Relaxed structures: I4/mmm SrO2(001) on I-4 ZnGa2S4(100)

9 cells of SrO2(001) on 2 of ZnGa2S4(100), with [010] along [001]; the film is strained by −0.4% and −2.4% in the plane and +1.1% along its normal. The learned potential PET-MAD placed the film on the substrate, for up to three pairs of terminations. DFT then relaxed up to 6 Å on each side of the interface, with the rest of the substrate held and the rest of the film rigid, and the same atoms of each slab alone.

The interface (28 Ga, 108 O, 56 S, 54 Sr and 14 Zn atoms), relaxed in r2SCAN+rVV10:
260
Lattice="0 10.3367 0 -10.5575 0 0 0 0 53.76" pbc="T T F"
S -9.185 1.212 7.084
S -3.906 1.212 7.084
S -6.634 3.956 7.196
S -1.355 3.956 7.196
Ga -7.953 2.518 8.324
Ga -2.674 2.518 8.324
Zn -10.253 0.399 8.807
Zn -4.974 0.399 8.807
Ga -5.607 4.748 8.919
Ga -0.328 4.748 8.919
S -6.607 6.545 9.837
S -1.328 6.545 9.837
S -6.657 1.396 9.944
S -1.378 1.396 9.944
S -9.187 3.785 9.928
S -3.908 3.785 9.928
S -9.174 8.983 9.88
S -3.896 8.983 9.88
Ga -10.542 7.769 11.236
Ga -5.263 7.769 11.236
Ga -7.892 10.332 11.227
Ga -2.613 10.332 11.227
Zn -7.941 5.214 11.263
Zn -2.662 5.214 11.263
S -9.246 1.339 12.501
S -3.967 1.339 12.501
S -6.547 3.832 12.54
S -1.269 3.832 12.54
S -9.227 6.544 12.636
S -3.949 6.544 12.636
S -6.651 8.981 12.573
S -1.372 8.981 12.573
Zn -5.279 0 13.879
Zn 0 0 13.879
Ga -7.918 2.584 13.879
Ga -2.639 2.584 13.879
Ga -5.279 5.168 13.879
Ga 0 5.168 13.879
S -6.616 6.524 15.138
S -1.337 6.524 15.138
S -9.298 3.813 15.216
S -4.019 3.813 15.216
S -9.178 8.981 15.181
S -3.899 8.981 15.181
S -6.581 1.356 15.259
S -1.302 1.356 15.259
Ga -7.918 0 16.518
Ga -2.639 0 16.518
Zn -7.918 5.168 16.518
Zn -2.639 5.168 16.518
Ga -5.279 7.753 16.518
Ga 0 7.753 16.518
S -9.255 1.356 17.778
S -3.976 1.356 17.778
S -6.538 3.813 17.821
S -1.26 3.813 17.821
S -9.221 6.524 17.898
S -3.942 6.524 17.898
S -6.659 8.981 17.855
S -1.38 8.981 17.855
Zn -5.279 0 19.158
Zn 0 0 19.158
Ga -7.918 2.584 19.158
Ga -2.639 2.584 19.158
Ga -5.279 5.168 19.158
Ga 0 5.168 19.158
S -6.617 6.537 20.399
S -1.329 6.549 20.393
S -3.905 8.97 20.446
S -6.592 1.34 20.537
S -1.309 1.339 20.534
S -9.294 3.829 20.498
S -4.011 3.834 20.497
S -9.183 8.981 20.465
Zn -7.902 5.211 21.785
Zn -2.615 5.223 21.772
Ga -5.294 7.765 21.786
Ga -0.01 7.761 21.798
Ga -7.942 10.331 21.818
Ga -2.663 10.319 21.797
S -3.905 1.397 23.048
S -9.168 1.393 23.109
S -6.662 3.793 23.13
S -1.375 3.798 23.108
S -6.657 8.967 23.148
S -1.387 8.966 23.146
S -9.238 6.542 23.212
S -3.951 6.555 23.194
Ga -10.248 4.749 24.142
Ga -4.954 4.76 24.114
Zn -5.543 0.378 24.203
Zn -0.301 0.384 24.21
Ga -2.624 2.515 24.698
Ga -7.874 2.511 24.757
S -3.945 3.939 25.831
S -6.648 1.142 25.926
S -1.414 1.176 25.917
S -9.207 3.946 25.858
O -0.837 6.144 28.34
O -4.354 9.58 28.339
O -7.878 2.703 28.382
O -4.351 2.703 28.397
O -0.837 2.702 28.419
O -7.868 6.136 28.363
O -4.36 6.138 28.356
O -7.884 9.588 28.377
O -0.823 9.575 28.369
Sr -6.116 0.974 29.134
Sr -2.586 0.969 29.143
Sr -9.638 0.978 29.182
Sr -9.636 4.423 29.172
Sr -6.111 4.414 29.189
Sr -2.596 4.423 29.184
Sr -9.628 7.862 29.188
Sr -6.118 7.87 29.183
Sr -2.596 7.866 29.168
O -0.838 6.147 29.846
O -4.355 9.589 29.844
O -7.879 2.701 29.881
O -4.341 2.678 29.896
O -0.84 2.718 29.918
O -7.865 6.145 29.866
O -4.362 6.151 29.859
O -7.88 9.582 29.88
O -0.83 9.578 29.872
O -9.632 0.97 31.727
O -6.116 0.971 31.725
O -2.594 0.963 31.726
O -9.63 4.429 31.727
O -6.113 4.423 31.727
O -2.6 4.433 31.728
O -9.636 7.859 31.727
O -6.111 7.863 31.727
O -2.596 7.862 31.726
Sr -7.874 2.695 32.471
Sr -4.353 2.692 32.466
Sr -0.837 2.696 32.466
Sr -7.874 6.141 32.475
Sr -4.355 6.143 32.479
Sr -0.836 6.141 32.476
Sr -7.873 9.589 32.469
Sr -4.355 9.591 32.467
Sr -0.837 9.588 32.472
O -9.633 0.973 33.214
O -6.114 0.973 33.214
O -2.595 0.973 33.214
O -9.633 4.419 33.214
O -6.114 4.419 33.214
O -2.595 4.419 33.214
O -9.633 7.864 33.214
O -6.114 7.864 33.214
O -2.595 7.864 33.214
O -7.874 2.696 35.069
O -4.355 2.696 35.069
O -0.836 2.696 35.069
O -7.874 6.141 35.069
O -4.355 6.141 35.069
O -0.836 6.141 35.069
O -7.874 9.587 35.069
O -4.355 9.587 35.069
O -0.836 9.587 35.069
Sr -9.634 0.973 35.82
Sr -6.115 0.973 35.82
Sr -2.595 0.973 35.82
Sr -9.634 4.419 35.82
Sr -6.115 4.419 35.82
Sr -2.595 4.419 35.82
Sr -9.634 7.864 35.82
Sr -6.115 7.864 35.82
Sr -2.595 7.864 35.82
O -7.874 2.696 36.57
O -4.355 2.696 36.57
O -0.835 2.696 36.57
O -7.874 6.142 36.57
O -4.355 6.142 36.57
O -0.835 6.142 36.57
O -7.874 9.587 36.57
O -4.355 9.587 36.57
O -0.835 9.587 36.57
O -9.634 0.973 38.425
O -6.115 0.973 38.425
O -2.595 0.973 38.425
O -9.634 4.419 38.425
O -6.115 4.419 38.425
O -2.595 4.419 38.425
O -9.634 7.864 38.425
O -6.115 7.864 38.425
O -2.595 7.864 38.425
Sr -7.874 2.696 39.176
Sr -4.355 2.696 39.176
Sr -0.836 2.696 39.176
Sr -7.874 6.142 39.176
Sr -4.355 6.142 39.176
Sr -0.836 6.142 39.176
Sr -7.874 9.587 39.176
Sr -4.355 9.587 39.176
Sr -0.836 9.587 39.176
O -9.633 0.973 39.926
O -6.114 0.973 39.926
O -2.595 0.973 39.926
O -9.633 4.419 39.926
O -6.114 4.419 39.926
O -2.595 4.419 39.926
O -9.633 7.864 39.926
O -6.114 7.864 39.926
O -2.595 7.864 39.926
O -7.874 2.696 41.78
O -4.355 2.696 41.78
O -0.836 2.696 41.78
O -7.874 6.141 41.78
O -4.355 6.141 41.78
O -0.836 6.141 41.78
O -7.874 9.587 41.78
O -4.355 9.587 41.78
O -0.836 9.587 41.78
Sr -9.636 0.974 42.519
Sr -6.117 0.974 42.519
Sr -2.598 0.974 42.519
Sr -9.636 4.419 42.519
Sr -6.117 4.419 42.519
Sr -2.598 4.419 42.519
Sr -9.636 7.865 42.519
Sr -6.117 7.865 42.519
Sr -2.598 7.865 42.519
O -7.879 2.701 43.273
O -4.36 2.701 43.273
O -0.84 2.701 43.273
O -7.879 6.147 43.273
O -4.36 6.147 43.273
O -0.84 6.147 43.273
O -7.879 9.592 43.273
O -4.36 9.592 43.273
O -0.84 9.592 43.273
O -9.635 0.965 45.142
O -6.116 0.965 45.142
O -2.596 0.965 45.142
O -9.635 4.411 45.142
O -6.116 4.411 45.142
O -2.596 4.411 45.142
O -9.635 7.856 45.142
O -6.116 7.856 45.142
O -2.596 7.856 45.142
Sr -7.875 2.689 45.852
Sr -4.356 2.689 45.852
Sr -0.837 2.689 45.852
Sr -7.875 6.134 45.852
Sr -4.356 6.134 45.852
Sr -0.837 6.134 45.852
Sr -7.875 9.58 45.852
Sr -4.356 9.58 45.852
Sr -0.837 9.58 45.852
O -9.634 0.966 46.65
O -6.115 0.966 46.65
O -2.596 0.966 46.65
O -9.634 4.411 46.65
O -6.115 4.411 46.65
O -2.596 4.411 46.65
O -9.634 7.857 46.65
O -6.115 7.857 46.65
O -2.596 7.857 46.65

The strained slab of I4/mmm SrO2(001) alone (108 O and 54 Sr atoms), relaxed in r2SCAN+rVV10:
162
Lattice="0 10.3367 0 -10.5575 0 0 0 0 32" pbc="T T F"
O -7.874 2.69 6.867
O -4.355 2.69 6.867
O -0.835 2.69 6.867
O -7.874 6.136 6.867
O -4.355 6.136 6.867
O -0.835 6.136 6.867
O -7.874 9.581 6.867
O -4.355 9.581 6.867
O -0.835 9.581 6.867
Sr -9.633 0.967 7.666
Sr -6.114 0.967 7.666
Sr -2.595 0.967 7.666
Sr -9.633 4.413 7.666
Sr -6.114 4.413 7.666
Sr -2.595 4.413 7.666
Sr -9.633 7.858 7.666
Sr -6.114 7.858 7.666
Sr -2.595 7.858 7.666
O -7.874 2.69 8.371
O -4.354 2.69 8.371
O -0.835 2.69 8.371
O -7.874 6.136 8.371
O -4.354 6.136 8.371
O -0.835 6.136 8.371
O -7.874 9.581 8.371
O -4.354 9.581 8.371
O -0.835 9.581 8.371
O -9.634 0.973 10.23
O -6.115 0.973 10.23
O -2.596 0.973 10.23
O -9.634 4.418 10.23
O -6.115 4.418 10.23
O -2.596 4.418 10.23
O -9.634 7.864 10.23
O -6.115 7.864 10.23
O -2.596 7.864 10.23
Sr -7.874 2.695 10.968
Sr -4.355 2.695 10.968
Sr -0.836 2.695 10.968
Sr -7.874 6.14 10.968
Sr -4.355 6.14 10.968
Sr -0.836 6.14 10.968
Sr -7.874 9.586 10.968
Sr -4.355 9.586 10.968
Sr -0.836 9.586 10.968
O -9.633 0.972 11.718
O -6.114 0.972 11.718
O -2.595 0.972 11.718
O -9.633 4.417 11.718
O -6.114 4.417 11.718
O -2.595 4.417 11.718
O -9.633 7.863 11.718
O -6.114 7.863 11.718
O -2.595 7.863 11.718
O -7.874 2.695 13.573
O -4.355 2.695 13.573
O -0.835 2.695 13.573
O -7.874 6.14 13.573
O -4.355 6.14 13.573
O -0.835 6.14 13.573
O -7.874 9.586 13.573
O -4.355 9.586 13.573
O -0.835 9.586 13.573
Sr -9.633 0.972 14.324
Sr -6.114 0.972 14.324
Sr -2.595 0.972 14.324
Sr -9.633 4.417 14.324
Sr -6.114 4.417 14.324
Sr -2.595 4.417 14.324
Sr -9.633 7.863 14.324
Sr -6.114 7.863 14.324
Sr -2.595 7.863 14.324
O -7.873 2.695 15.074
O -4.354 2.695 15.074
O -0.835 2.695 15.074
O -7.873 6.14 15.074
O -4.354 6.14 15.074
O -0.835 6.14 15.074
O -7.873 9.586 15.074
O -4.354 9.586 15.074
O -0.835 9.586 15.074
O -9.633 0.972 16.928
O -6.114 0.972 16.928
O -2.595 0.972 16.928
O -9.633 4.417 16.928
O -6.114 4.417 16.928
O -2.595 4.417 16.928
O -9.633 7.863 16.928
O -6.114 7.863 16.928
O -2.595 7.863 16.928
Sr -7.874 2.695 17.679
Sr -4.354 2.695 17.679
Sr -0.835 2.695 17.679
Sr -7.874 6.14 17.679
Sr -4.354 6.14 17.679
Sr -0.835 6.14 17.679
Sr -7.874 9.586 17.679
Sr -4.354 9.586 17.679
Sr -0.835 9.586 17.679
O -9.633 0.972 18.43
O -6.114 0.972 18.43
O -2.595 0.972 18.43
O -9.633 4.417 18.43
O -6.114 4.417 18.43
O -2.595 4.417 18.43
O -9.633 7.863 18.43
O -6.114 7.863 18.43
O -2.595 7.863 18.43
O -7.874 2.695 20.284
O -4.355 2.695 20.284
O -0.835 2.695 20.284
O -7.874 6.14 20.284
O -4.355 6.14 20.284
O -0.835 6.14 20.284
O -7.874 9.586 20.284
O -4.355 9.586 20.284
O -0.835 9.586 20.284
Sr -9.636 0.972 21.023
Sr -6.116 0.972 21.023
Sr -2.597 0.972 21.023
Sr -9.636 4.418 21.023
Sr -6.116 4.418 21.023
Sr -2.597 4.418 21.023
Sr -9.636 7.864 21.023
Sr -6.116 7.864 21.023
Sr -2.597 7.864 21.023
O -7.878 2.7 21.776
O -4.359 2.7 21.776
O -0.84 2.7 21.776
O -7.878 6.145 21.776
O -4.359 6.145 21.776
O -0.84 6.145 21.776
O -7.878 9.591 21.776
O -4.359 9.591 21.776
O -0.84 9.591 21.776
O -9.634 0.964 23.645
O -6.115 0.964 23.645
O -2.596 0.964 23.645
O -9.634 4.409 23.645
O -6.115 4.409 23.645
O -2.596 4.409 23.645
O -9.634 7.855 23.645
O -6.115 7.855 23.645
O -2.596 7.855 23.645
Sr -7.875 2.687 24.356
Sr -4.355 2.687 24.356
Sr -0.836 2.687 24.356
Sr -7.875 6.133 24.356
Sr -4.355 6.133 24.356
Sr -0.836 6.133 24.356
Sr -7.875 9.578 24.356
Sr -4.355 9.578 24.356
Sr -0.836 9.578 24.356
O -9.634 0.964 25.154
O -6.115 0.964 25.154
O -2.595 0.964 25.154
O -9.634 4.41 25.154
O -6.115 4.41 25.154
O -2.595 4.41 25.154
O -9.634 7.855 25.154
O -6.115 7.855 25.154
O -2.595 7.855 25.154
